Relaxed structures from a DFT study of the reaction O-ZnEt* + O3 → O-Zn(OOOEt)* (oxidant's insertion; following O-H* + ZnEt2 → O-ZnEt* + C2H6; the grafted Zn is bonded to one O and one OH of the surface) on hydroxylated wurtzite ZnO(0001), with 5.6 bridging OH per nm²

They can include metastable forms and reference structures, such as a clean host or a free molecule. Learned potentials proposed many of the starting structures, and made any amorphous part.

A slab (C2H16O57Zn49), relaxed in r2SCAN+rVV10 with the first 54 atoms held:
124
Lattice="11.174 0 0 -5.587 9.677 0 0 0 27.5" pbc="T T F"
H 0.863 1.576 6
H 6.45 1.576 6
H 0.863 4.802 6
H 6.45 4.801 6
H 0.863 8.027 6
H 6.45 8.027 6
O 0.86 1.577 6.964
O 6.447 1.577 6.964
O 3.672 3.197 6.997
O 9.259 3.197 6.997
O 0.86 4.803 6.964
O 6.447 4.803 6.964
O -1.915 6.423 6.997
O 3.672 6.423 6.997
O 0.86 8.028 6.964
O 6.447 8.029 6.964
O -1.915 9.648 6.997
O 3.672 9.649 6.997
Zn 4.475 1.585 7.592
Zn 10.062 1.585 7.592
Zn 1.898 3.19 7.625
Zn 7.486 3.19 7.625
Zn -1.112 4.81 7.592
Zn 4.475 4.81 7.592
Zn -3.689 6.416 7.625
Zn 1.899 6.416 7.625
Zn -1.112 8.036 7.592
Zn 4.475 8.036 7.592
Zn -3.689 9.642 7.625
Zn 1.898 9.642 7.625
O 4.606 1.587 9.586
O 10.193 1.587 9.586
O 1.751 3.179 9.559
O 7.339 3.179 9.559
O -0.981 4.812 9.586
O 4.606 4.812 9.586
O 1.752 6.405 9.559
O 7.339 6.405 9.559
O -0.981 8.038 9.586
O 4.606 8.038 9.586
O -3.836 9.63 9.559
O 1.751 9.63 9.559
Zn 3.638 3.2 10.166
Zn 9.225 3.2 10.166
Zn -1.949 6.425 10.166
Zn 3.638 6.425 10.166
Zn -1.949 9.651 10.166
Zn 3.638 9.651 10.166
Zn 0.864 1.565 10.272
Zn 6.451 1.565 10.272
Zn 0.864 4.791 10.272
Zn 6.451 4.79 10.272
Zn 0.864 8.016 10.272
Zn 6.451 8.016 10.272
O 9.198 3.207 12.111
O -1.992 6.414 12.135
O 3.62 6.409 12.145
O 3.577 9.649 12.142
O -1.965 9.671 12.134
O 0.862 1.524 12.226
O 6.445 1.542 12.217
O 3.588 3.194 12.15
O 0.891 4.837 12.23
O 6.435 4.819 12.215
O 0.901 8.049 12.222
O 6.479 7.998 12.224
Zn 10.118 1.587 12.707
Zn -1.025 4.81 12.721
Zn -1.013 8.033 12.671
Zn 4.566 8.045 12.697
Zn 4.567 1.599 12.78
Zn 1.742 3.171 12.847
Zn 7.353 3.182 12.834
Zn 4.555 4.796 12.778
Zn 1.814 6.462 12.928
Zn -3.769 9.591 12.906
Zn 7.376 6.387 12.965
Zn 1.777 9.651 13.009
O 10.105 1.647 14.649
O -1.026 8.049 14.585
O 4.569 8.076 14.628
O 4.529 1.667 14.738
O 7.345 3.188 14.747
O -0.986 4.774 14.659
O 4.502 4.753 14.742
O 1.622 3.122 14.837
O 1.861 6.514 14.939
O -3.719 9.543 14.908
O 7.414 6.358 14.958
O 1.804 9.671 15.011
Zn 3.513 3.2 15.286
Zn 9.185 3.227 15.302
Zn -1.849 6.439 15.335
Zn 9.306 0 15.352
Zn 0.732 1.415 15.356
Zn 0.825 4.913 15.381
Zn 3.769 6.456 15.372
Zn -1.816 9.651 15.359
Zn 6.326 4.729 15.625
Zn 6.314 7.974 15.567
Zn 6.331 1.655 15.66
Zn 0.65 8.041 15.655
O 10.946 0.082 16.666
O -0.436 6.491 16.734
O 5.323 6.484 16.717
O -0.301 9.629 16.731
O 6.241 3.22 17.02
O 2.985 2.977 17.342
O -1.894 3.514 17.293
O 1.21 4.391 17.419
H 10.852 0.283 17.602
H 8.353 3.496 17.586
O 1.735 3.128 17.721
H 5.542 3.223 17.682
H 5.192 6.535 17.667
H -0.473 9.535 17.672
Zn -0.809 5.008 17.775
H -2.014 7.549 19.265
H -0.265 7.659 19.466
C -1.054 5.68 19.745
C -1.165 7.17 19.836
H -1.944 5.112 20.01
H -0.137 5.243 20.141
H -1.311 7.478 20.881

A slab (C2H16O57Zn49), relaxed in r2SCAN+rVV10 with the first 54 atoms held:
124
Lattice="11.174 0 0 -5.587 9.677 0 0 0 27.5" pbc="T T F"
H 0.863 1.576 6
H 6.45 1.576 6
H 0.863 4.802 6
H 6.45 4.801 6
H 0.863 8.027 6
H 6.45 8.027 6
O 0.86 1.577 6.964
O 6.447 1.577 6.964
O 3.672 3.197 6.997
O 9.259 3.197 6.997
O 0.86 4.803 6.964
O 6.447 4.803 6.964
O -1.915 6.423 6.997
O 3.672 6.423 6.997
O 0.86 8.028 6.964
O 6.447 8.029 6.964
O -1.915 9.648 6.997
O 3.672 9.649 6.997
Zn 4.475 1.585 7.592
Zn 10.062 1.585 7.592
Zn 1.898 3.19 7.625
Zn 7.486 3.19 7.625
Zn -1.112 4.81 7.592
Zn 4.475 4.81 7.592
Zn -3.689 6.416 7.625
Zn 1.899 6.416 7.625
Zn -1.112 8.036 7.592
Zn 4.475 8.036 7.592
Zn -3.689 9.642 7.625
Zn 1.898 9.642 7.625
O 4.606 1.587 9.586
O 10.193 1.587 9.586
O 1.751 3.179 9.559
O 7.339 3.179 9.559
O -0.981 4.812 9.586
O 4.606 4.812 9.586
O 1.752 6.405 9.559
O 7.339 6.405 9.559
O -0.981 8.038 9.586
O 4.606 8.038 9.586
O -3.836 9.63 9.559
O 1.751 9.63 9.559
Zn 3.638 3.2 10.166
Zn 9.225 3.2 10.166
Zn -1.949 6.425 10.166
Zn 3.638 6.425 10.166
Zn -1.949 9.651 10.166
Zn 3.638 9.651 10.166
Zn 0.864 1.565 10.272
Zn 6.451 1.565 10.272
Zn 0.864 4.791 10.272
Zn 6.451 4.79 10.272
Zn 0.864 8.016 10.272
Zn 6.451 8.016 10.272
O 9.187 3.156 12.103
O -2.007 6.417 12.13
O 3.612 6.403 12.145
O 3.611 9.644 12.134
O 0.896 1.542 12.219
O 6.428 1.553 12.206
O 3.588 3.184 12.155
O 0.877 4.849 12.222
O 6.432 4.855 12.214
O 6.494 8.015 12.235
O 0.884 8.059 12.239
O -1.97 9.634 12.155
Zn 10.169 1.571 12.726
Zn -1.054 4.793 12.65
Zn -1.03 8.006 12.733
Zn 4.583 8.028 12.696
Zn 4.549 1.573 12.772
Zn 7.333 3.203 12.793
Zn 4.553 4.789 12.776
Zn 7.396 0.002 12.94
Zn 1.736 3.194 12.868
Zn 1.807 6.46 12.917
Zn 7.384 6.408 13.01
Zn -3.78 9.616 12.962
O -1.09 4.675 14.559
O 4.568 8.024 14.623
O 4.519 1.587 14.738
O 10.21 1.598 14.661
O 7.277 3.212 14.702
O 4.481 4.719 14.74
O -1.016 7.916 14.678
O 1.622 3.248 14.846
O 7.455 0.07 14.938
O 1.826 6.532 14.947
O 7.427 6.377 15.013
O -3.721 9.596 14.964
Zn 3.514 3.14 15.249
Zn 9.129 3.108 15.196
Zn 0.699 4.937 15.36
Zn -1.819 6.286 15.437
Zn 3.75 6.423 15.361
Zn -1.82 9.568 15.387
Zn 3.778 9.659 15.356
Zn 0.773 8.156 15.47
Zn 0.775 1.502 15.592
Zn 6.329 1.665 15.607
Zn 6.301 4.746 15.63
Zn 6.304 7.986 15.608
O 5.287 6.411 16.726
O -0.224 9.518 16.701
O 5.345 9.614 16.697
O -0.395 5.814 16.822
O 6.202 3.182 17.003
O 2.89 2.576 17.249
O 9.024 2.943 17.194
H 8.08 3.088 17.406
O 0.66 2.818 17.457
H 10.817 0.089 17.639
H 5.486 3.148 17.646
H -0.314 9.397 17.65
O 1.921 3.33 17.738
Zn -0.899 4.273 17.717
H 5.163 6.441 17.678
H -2.677 6.629 18.504
H 7.569 5.129 18.686
C -2.88 5.789 19.171
C -1.622 5.071 19.547
H -0.786 5.687 19.867
H -1.732 4.141 20.101
H -3.371 6.197 20.067

A slab (C2H16O57Zn49), relaxed in r2SCAN+rVV10 with the first 54 atoms held:
124
Lattice="11.174 0 0 -5.587 9.677 0 0 0 27.5" pbc="T T F"
H 0.863 1.576 6
H 6.45 1.576 6
H 0.863 4.802 6
H 6.45 4.801 6
H 0.863 8.027 6
H 6.45 8.027 6
O 0.86 1.577 6.964
O 6.447 1.577 6.964
O 3.672 3.197 6.997
O 9.259 3.197 6.997
O 0.86 4.803 6.964
O 6.447 4.803 6.964
O -1.915 6.423 6.997
O 3.672 6.423 6.997
O 0.86 8.028 6.964
O 6.447 8.029 6.964
O -1.915 9.648 6.997
O 3.672 9.649 6.997
Zn 4.475 1.585 7.592
Zn 10.062 1.585 7.592
Zn 1.898 3.19 7.625
Zn 7.486 3.19 7.625
Zn -1.112 4.81 7.592
Zn 4.475 4.81 7.592
Zn -3.689 6.416 7.625
Zn 1.899 6.416 7.625
Zn -1.112 8.036 7.592
Zn 4.475 8.036 7.592
Zn -3.689 9.642 7.625
Zn 1.898 9.642 7.625
O 4.606 1.587 9.586
O 10.193 1.587 9.586
O 1.751 3.179 9.559
O 7.339 3.179 9.559
O -0.981 4.812 9.586
O 4.606 4.812 9.586
O 1.752 6.405 9.559
O 7.339 6.405 9.559
O -0.981 8.038 9.586
O 4.606 8.038 9.586
O -3.836 9.63 9.559
O 1.751 9.63 9.559
Zn 3.638 3.2 10.166
Zn 9.225 3.2 10.166
Zn -1.949 6.425 10.166
Zn 3.638 6.425 10.166
Zn -1.949 9.651 10.166
Zn 3.638 9.651 10.166
Zn 0.864 1.565 10.272
Zn 6.451 1.565 10.272
Zn 0.864 4.791 10.272
Zn 6.451 4.79 10.272
Zn 0.864 8.016 10.272
Zn 6.451 8.016 10.272
O 3.593 3.196 12.123
O 9.178 3.223 12.136
O -1.98 6.393 12.133
O 3.586 6.441 12.131
O -1.992 9.649 12.116
O 3.59 9.671 12.146
O 0.866 1.545 12.238
O 6.465 1.55 12.22
O 6.445 4.803 12.215
O 0.904 8.042 12.219
O 6.461 7.997 12.222
O 0.899 4.802 12.254
Zn -1.014 8.027 12.637
Zn 4.561 1.586 12.699
Zn 10.123 1.61 12.725
Zn 4.539 4.821 12.702
Zn 4.55 8.05 12.711
Zn -1.013 4.803 12.766
Zn 1.794 3.154 12.911
Zn 7.344 3.182 12.898
Zn 7.379 6.39 12.931
Zn -3.792 9.595 12.901
Zn 1.791 6.446 12.95
Zn 1.786 9.641 12.995
O -1.035 8.052 14.542
O 4.504 1.605 14.621
O 4.469 4.849 14.626
O 4.53 8.097 14.643
O 10.114 1.71 14.676
O -0.955 4.798 14.726
O 1.79 3.073 14.927
O 7.288 3.191 14.859
O 7.408 6.365 14.916
O -3.76 9.53 14.903
O 1.789 6.49 14.973
O 1.808 9.659 14.997
Zn 9.164 3.268 15.348
Zn -1.871 6.476 15.337
Zn -1.854 9.639 15.3
Zn 9.31 0.045 15.356
Zn 0.75 1.444 15.397
Zn 3.719 3.22 15.376
Zn 0.89 4.796 15.387
Zn 3.712 6.474 15.386
Zn 6.243 4.804 15.534
Zn 6.293 7.977 15.547
Zn 6.253 1.588 15.572
Zn 0.609 8.042 15.655
O 5.259 0.015 16.684
O 10.929 0.131 16.686
O 5.352 3.229 16.706
O 5.355 6.492 16.681
O -0.628 6.778 16.834
O -1.977 3.666 17.316
O 0.814 4.249 17.414
O 2.992 4.875 17.404
H 10.819 0.339 17.619
H 5.122 3.297 17.637
H 5.179 6.505 17.626
H -0.473 9.506 17.615
H 8.307 3.634 17.678
Zn -0.927 5.227 17.796
O 1.919 4.834 18.116
H -2.858 7.585 18.368
H 7.446 6.058 18.484
C -3.069 6.741 19.027
C -1.801 6.077 19.48
H -1.034 6.745 19.865
H -3.643 7.12 19.885
H -1.925 5.183 20.091

A slab (C2H16O57Zn49), relaxed in r2SCAN+rVV10 with the first 54 atoms held:
124
Lattice="11.174 0 0 -5.587 9.677 0 0 0 27.5" pbc="T T F"
H 0.863 1.576 6
H 6.45 1.576 6
H 0.863 4.802 6
H 6.45 4.802 6
H 0.863 8.027 6
H 6.45 8.027 6
O 0.86 1.577 6.964
O 6.447 1.577 6.964
O 3.672 3.197 6.997
O 9.259 3.197 6.997
O 0.86 4.803 6.964
O 6.447 4.803 6.964
O -1.915 6.423 6.997
O 3.672 6.423 6.997
O 0.86 8.028 6.964
O 6.447 8.029 6.964
O -1.915 9.648 6.997
O 3.672 9.648 6.997
Zn 4.475 1.585 7.592
Zn 10.062 1.585 7.592
Zn 1.898 3.19 7.626
Zn 7.486 3.19 7.626
Zn -1.112 4.81 7.592
Zn 4.475 4.81 7.592
Zn -3.688 6.416 7.626
Zn 1.898 6.416 7.626
Zn -1.112 8.036 7.592
Zn 4.475 8.036 7.592
Zn -3.688 9.642 7.626
Zn 1.898 9.642 7.626
O 4.606 1.587 9.586
O 10.193 1.587 9.586
O 1.752 3.179 9.559
O 7.339 3.179 9.559
O -0.981 4.812 9.586
O 4.606 4.812 9.586
O 1.752 6.405 9.559
O 7.339 6.405 9.559
O -0.981 8.038 9.586
O 4.606 8.038 9.586
O -3.836 9.63 9.559
O 1.752 9.63 9.559
Zn 3.638 3.2 10.166
Zn 9.225 3.2 10.166
Zn -1.949 6.425 10.166
Zn 3.638 6.425 10.166
Zn -1.949 9.651 10.166
Zn 3.638 9.651 10.166
Zn 0.864 1.565 10.272
Zn 6.451 1.565 10.272
Zn 0.864 4.791 10.272
Zn 6.451 4.79 10.272
Zn 0.864 8.016 10.272
Zn 6.451 8.016 10.272
O 3.579 3.192 12.132
O 9.164 3.172 12.125
O -1.99 6.401 12.131
O 3.613 6.433 12.122
O -2.004 9.626 12.13
O 3.602 9.675 12.148
O 6.444 1.542 12.215
O 0.87 1.572 12.25
O 0.894 4.815 12.234
O 6.462 4.822 12.214
O 0.886 8.049 12.222
O 6.489 8.014 12.228
Zn 4.539 1.57 12.69
Zn -1.034 4.78 12.677
Zn 4.557 4.805 12.692
Zn -1.026 8.017 12.691
Zn 4.575 8.053 12.678
Zn 10.143 1.602 12.781
Zn 1.777 3.187 12.949
Zn 7.328 3.179 12.873
Zn 1.805 6.449 12.896
Zn -3.804 9.628 12.945
Zn 7.384 6.405 12.974
Zn 1.795 9.645 12.972
O 4.467 1.55 14.618
O -1.023 4.688 14.603
O 4.52 4.804 14.617
O -1.032 7.973 14.622
O 4.58 8.077 14.604
O 10.132 1.669 14.745
O 7.23 3.149 14.824
O 1.867 6.513 14.894
O 1.764 3.221 14.966
O 7.434 6.379 14.971
O -3.776 9.607 14.958
O 1.823 9.653 14.977
Zn 3.702 3.192 15.328
Zn 9.106 3.214 15.319
Zn -1.808 6.333 15.342
Zn 3.77 6.453 15.292
Zn -1.865 9.581 15.313
Zn 0.778 4.923 15.381
Zn 3.737 9.662 15.357
Zn 6.226 1.552 15.532
Zn 0.745 1.517 15.581
Zn 6.279 4.771 15.578
Zn 0.694 8.01 15.594
Zn 6.303 7.992 15.579
O 5.267 3.158 16.704
O -0.22 6.196 16.686
O 5.315 6.417 16.69
O -0.294 9.564 16.694
O 5.307 9.624 16.723
O 8.828 3.931 17.176
O 0.617 2.916 17.306
H 5.158 6.459 17.637
H -0.392 9.568 17.65
H 10.797 0.032 17.675
H 5.107 3.164 17.652
H 8.422 3.316 17.793
H -2.18 7.872 17.827
Zn -0.831 4.941 17.894
H -3.438 6.619 17.893
C -2.747 7.218 18.494
O 0.309 2.578 18.569
H -3.365 7.861 19.138
O -0.213 3.62 19.26
C -1.842 6.367 19.313
H -0.94 6.812 19.724
H -2.278 5.57 19.91

A slab (C2H16O57Zn49), relaxed in r2SCAN+rVV10 with the first 54 atoms held:
124
Lattice="11.174 0 0 -5.587 9.677 0 0 0 27.5" pbc="T T F"
H 0.863 1.576 6
H 6.45 1.576 6
H 0.863 4.802 6
H 6.45 4.801 6
H 0.863 8.027 6
H 6.45 8.027 6
O 0.86 1.577 6.964
O 6.447 1.577 6.964
O 3.672 3.197 6.997
O 9.259 3.197 6.997
O 0.86 4.803 6.964
O 6.447 4.803 6.964
O -1.915 6.423 6.997
O 3.672 6.423 6.997
O 0.86 8.028 6.964
O 6.447 8.029 6.964
O -1.915 9.648 6.997
O 3.672 9.649 6.997
Zn 4.475 1.585 7.592
Zn 10.062 1.585 7.592
Zn 1.898 3.19 7.625
Zn 7.486 3.19 7.625
Zn -1.112 4.81 7.592
Zn 4.475 4.81 7.592
Zn -3.689 6.416 7.625
Zn 1.899 6.416 7.625
Zn -1.112 8.036 7.592
Zn 4.475 8.036 7.592
Zn -3.689 9.642 7.625
Zn 1.898 9.642 7.625
O 4.606 1.587 9.586
O 10.193 1.587 9.586
O 1.751 3.179 9.559
O 7.339 3.179 9.559
O -0.981 4.812 9.586
O 4.606 4.812 9.586
O 1.752 6.405 9.559
O 7.339 6.405 9.559
O -0.981 8.038 9.586
O 4.606 8.038 9.586
O -3.836 9.63 9.559
O 1.751 9.63 9.559
Zn 3.638 3.2 10.166
Zn 9.225 3.2 10.166
Zn -1.949 6.425 10.166
Zn 3.638 6.425 10.166
Zn -1.949 9.651 10.166
Zn 3.638 9.651 10.166
Zn 0.864 1.565 10.272
Zn 6.451 1.565 10.272
Zn 0.864 4.791 10.272
Zn 6.451 4.79 10.272
Zn 0.864 8.016 10.272
Zn 6.451 8.016 10.272
O 3.561 3.194 12.145
O 9.144 3.198 12.108
O -1.968 6.407 12.119
O 3.618 6.448 12.131
O -1.997 9.633 12.13
O 3.591 9.657 12.133
O 0.888 1.573 12.25
O 6.445 1.55 12.224
O 0.909 4.808 12.242
O 6.444 4.796 12.214
O 0.892 8.05 12.222
O 6.478 8.002 12.233
Zn 4.541 1.582 12.701
Zn 10.127 1.605 12.686
Zn -1.024 4.779 12.676
Zn 4.541 4.808 12.703
Zn -1.016 8.025 12.695
Zn 4.567 8.064 12.722
Zn 7.334 3.175 12.917
Zn 7.401 6.373 12.913
Zn 1.808 6.452 12.91
Zn -3.798 9.615 12.925
Zn 1.767 3.188 12.987
Zn 1.795 9.649 12.985
O 4.449 1.576 14.632
O 10.111 1.694 14.603
O -1.007 4.701 14.591
O 4.472 4.825 14.631
O -1.033 7.997 14.622
O 4.597 8.138 14.665
O 7.256 3.164 14.88
O 7.478 6.31 14.893
O 1.869 6.523 14.907
O -3.794 9.554 14.953
O 1.828 9.667 14.977
O 1.714 3.193 15.082
Zn 9.151 3.217 15.343
Zn -1.787 6.343 15.328
Zn 3.767 6.498 15.324
Zn -1.868 9.598 15.323
Zn 9.327 0.07 15.394
Zn 3.681 3.207 15.369
Zn 0.756 4.953 15.423
Zn 6.387 7.881 15.443
Zn 0.694 1.478 15.452
Zn 6.222 1.563 15.563
Zn 6.248 4.773 15.572
Zn 0.693 8.031 15.612
O 5.393 6.452 16.633
O 5.25 3.19 16.715
O -0.225 6.231 16.691
O -0.28 9.604 16.686
O 10.779 0.383 16.809
O -1.736 3.541 17.266
H 10.498 0.904 17.568
H 5.472 6.445 17.592
H -2.501 8.344 17.624
H -0.387 9.589 17.641
H 5.149 3.233 17.67
H 8.74 3.253 17.863
H -4.255 8.623 17.851
Zn -1.055 5.247 18.001
C -3.293 8.521 18.36
O -3.414 6.176 18.67
H -3.092 9.476 18.852
C -3.292 7.408 19.384
O 8.172 5.078 19.611
O -1.618 5.209 19.803
H -2.348 7.381 19.935
H -4.122 7.502 20.093

A slab (C2H16O57Zn49), relaxed in r2SCAN+rVV10 with the first 54 atoms held:
124
Lattice="11.174 0 0 -5.587 9.677 0 0 0 27.5" pbc="T T F"
H 0.863 1.576 6
H 6.45 1.576 6
H 0.863 4.802 6
H 6.45 4.801 6
H 0.863 8.027 6
H 6.45 8.027 6
O 0.86 1.577 6.964
O 6.447 1.577 6.964
O 3.672 3.197 6.997
O 9.259 3.197 6.997
O 0.86 4.803 6.964
O 6.447 4.803 6.964
O -1.915 6.423 6.997
O 3.672 6.423 6.997
O 0.86 8.028 6.964
O 6.447 8.029 6.964
O -1.915 9.648 6.997
O 3.672 9.649 6.997
Zn 4.475 1.585 7.592
Zn 10.062 1.585 7.592
Zn 1.898 3.19 7.625
Zn 7.486 3.19 7.625
Zn -1.112 4.81 7.592
Zn 4.475 4.81 7.592
Zn -3.689 6.416 7.625
Zn 1.899 6.416 7.625
Zn -1.112 8.036 7.592
Zn 4.475 8.036 7.592
Zn -3.689 9.642 7.625
Zn 1.898 9.642 7.625
O 4.606 1.587 9.586
O 10.193 1.587 9.586
O 1.751 3.179 9.559
O 7.339 3.179 9.559
O -0.981 4.812 9.586
O 4.606 4.812 9.586
O 1.752 6.405 9.559
O 7.339 6.405 9.559
O -0.981 8.038 9.586
O 4.606 8.038 9.586
O -3.836 9.63 9.559
O 1.751 9.63 9.559
Zn 3.638 3.2 10.166
Zn 9.225 3.2 10.166
Zn -1.949 6.425 10.166
Zn 3.638 6.425 10.166
Zn -1.949 9.651 10.166
Zn 3.638 9.651 10.166
Zn 0.864 1.565 10.272
Zn 6.451 1.565 10.272
Zn 0.864 4.791 10.272
Zn 6.451 4.79 10.272
Zn 0.864 8.016 10.272
Zn 6.451 8.016 10.272
O 3.561 3.192 12.144
O 9.15 3.182 12.118
O -1.988 6.401 12.124
O 3.616 6.433 12.124
O -1.989 9.641 12.118
O 3.594 9.67 12.143
O 6.45 1.556 12.224
O 0.901 4.807 12.24
O 6.453 4.801 12.22
O 6.481 8.006 12.222
O 0.9 8.05 12.213
O 0.874 1.574 12.264
Zn 4.547 1.582 12.706
Zn 10.124 1.606 12.744
Zn -1.031 4.777 12.668
Zn 4.548 4.801 12.7
Zn -1.014 8.024 12.657
Zn 4.568 8.055 12.688
Zn 7.337 3.177 12.927
Zn 7.38 6.392 12.946
Zn 1.807 6.451 12.906
Zn -3.785 9.61 12.91
Zn 1.769 3.192 12.98
Zn 1.786 9.649 12.986
O 4.469 1.573 14.632
O -1.02 4.696 14.587
O 4.489 4.801 14.63
O -1.023 7.992 14.571
O 4.585 8.098 14.618
O 10.113 1.685 14.697
O 7.265 3.169 14.894
O 7.435 6.364 14.937
O 1.874 6.51 14.891
O -3.746 9.563 14.916
O 1.818 9.667 14.981
O 1.717 3.194 15.083
Zn -1.804 6.364 15.255
Zn 3.765 6.472 15.301
Zn -1.832 9.581 15.328
Zn 9.312 0.011 15.352
Zn 0.742 1.456 15.41
Zn 3.689 3.191 15.369
Zn 9.15 3.241 15.386
Zn 0.749 4.952 15.424
Zn 6.224 1.557 15.585
Zn 6.254 4.784 15.57
Zn 0.671 8.004 15.633
Zn 6.326 7.974 15.55
O -0.202 6.266 16.635
O 10.922 0.073 16.685
O 5.257 3.173 16.726
O 5.348 6.442 16.669
O -0.288 9.564 16.685
O -1.89 3.795 17.307
H 10.83 0.187 17.635
H 2.239 0.326 17.62
H 5.26 6.46 17.626
H -0.513 9.358 17.603
H 5.135 3.159 17.679
H 8.659 3.365 17.896
Zn -1.303 5.561 17.929
C 2.459 0.618 18.65
H 3.325 1.284 18.649
H 1.601 1.172 19.034
O -1.697 8.459 18.987
O -2.114 6.205 19.476
H -3.7 8.364 19.468
C -2.869 9.076 19.511
O -1.349 7.335 19.862
H -2.691 9.355 20.554

A slab (C2H16O57Zn49), relaxed in r2SCAN+rVV10 with the first 54 atoms held:
124
Lattice="11.174 0 0 -5.587 9.677 0 0 0 27.5" pbc="T T F"
H 0.863 1.576 6
H 6.45 1.576 6
H 0.863 4.802 6
H 6.45 4.801 6
H 0.863 8.027 6
H 6.45 8.027 6
O 0.86 1.577 6.964
O 6.447 1.577 6.964
O 3.672 3.197 6.997
O 9.259 3.197 6.997
O 0.86 4.803 6.964
O 6.447 4.803 6.964
O -1.915 6.423 6.997
O 3.672 6.423 6.997
O 0.86 8.028 6.964
O 6.447 8.029 6.964
O -1.915 9.648 6.997
O 3.672 9.649 6.997
Zn 4.475 1.585 7.592
Zn 10.062 1.585 7.592
Zn 1.898 3.19 7.625
Zn 7.486 3.19 7.625
Zn -1.112 4.81 7.592
Zn 4.475 4.81 7.592
Zn -3.689 6.416 7.625
Zn 1.899 6.416 7.625
Zn -1.112 8.036 7.592
Zn 4.475 8.036 7.592
Zn -3.689 9.642 7.625
Zn 1.898 9.642 7.625
O 4.606 1.587 9.586
O 10.193 1.587 9.586
O 1.751 3.179 9.559
O 7.339 3.179 9.559
O -0.981 4.812 9.586
O 4.606 4.812 9.586
O 1.752 6.405 9.559
O 7.339 6.405 9.559
O -0.981 8.038 9.586
O 4.606 8.038 9.586
O -3.836 9.63 9.559
O 1.751 9.63 9.559
Zn 3.638 3.2 10.166
Zn 9.225 3.2 10.166
Zn -1.949 6.425 10.166
Zn 3.638 6.425 10.166
Zn -1.949 9.651 10.166
Zn 3.638 9.651 10.166
Zn 0.864 1.565 10.272
Zn 6.451 1.565 10.272
Zn 0.864 4.791 10.272
Zn 6.451 4.79 10.272
Zn 0.864 8.016 10.272
Zn 6.451 8.016 10.272
O 3.563 3.193 12.141
O 9.155 3.183 12.118
O -1.991 6.405 12.125
O 3.615 6.433 12.121
O -1.986 9.635 12.121
O 3.591 9.666 12.143
O 6.453 1.556 12.224
O 0.896 4.81 12.24
O 6.459 4.806 12.221
O 6.482 8.002 12.223
O 0.893 8.05 12.217
O 0.876 1.574 12.257
Zn 4.548 1.582 12.696
Zn 10.127 1.603 12.737
Zn -1.037 4.784 12.677
Zn 4.553 4.803 12.693
Zn -1.018 8.017 12.682
Zn 4.569 8.053 12.686
Zn 7.341 3.18 12.922
Zn 1.807 6.451 12.9
Zn -3.787 9.61 12.902
Zn 1.768 3.193 12.973
Zn 7.386 6.393 12.965
Zn 1.784 9.646 12.986
O 4.47 1.575 14.624
O -1.03 4.705 14.595
O 4.492 4.805 14.62
O -1.031 7.988 14.601
O 4.579 8.091 14.615
O 10.121 1.666 14.687
O 7.273 3.168 14.887
O 1.871 6.51 14.887
O -3.751 9.567 14.905
O 7.432 6.367 14.96
O 1.813 9.657 14.987
O 1.716 3.2 15.063
Zn 9.315 0.005 15.344
Zn -1.813 6.354 15.334
Zn 3.761 6.466 15.306
Zn -1.847 9.591 15.31
Zn 0.746 1.46 15.412
Zn 3.691 3.196 15.354
Zn 9.157 3.223 15.384
Zn 0.742 4.961 15.399
Zn 6.228 1.568 15.57
Zn 6.253 4.782 15.574
Zn 0.673 8.005 15.629
Zn 6.315 7.98 15.559
O 10.95 0.056 16.684
O 5.26 3.185 16.709
O -0.221 6.284 16.652
O 5.322 6.442 16.676
O -0.306 9.598 16.693
O -1.723 3.68 17.274
H 10.859 0.128 17.639
H 2.151 3.008 17.551
H 5.205 6.453 17.63
H -0.429 9.547 17.646
H 5.137 3.192 17.662
H 8.978 3.188 17.951
Zn -0.834 5.273 18.063
H 2.326 1.368 18.2
C 2.155 2.414 18.469
H 0.003 2.175 18.566
H 2.977 2.752 19.101
C 0.826 2.554 19.185
O 0.639 3.935 19.429
O -1.178 5.275 19.919
H 0.84 2.018 20.14
O -0.678 4.026 20.234
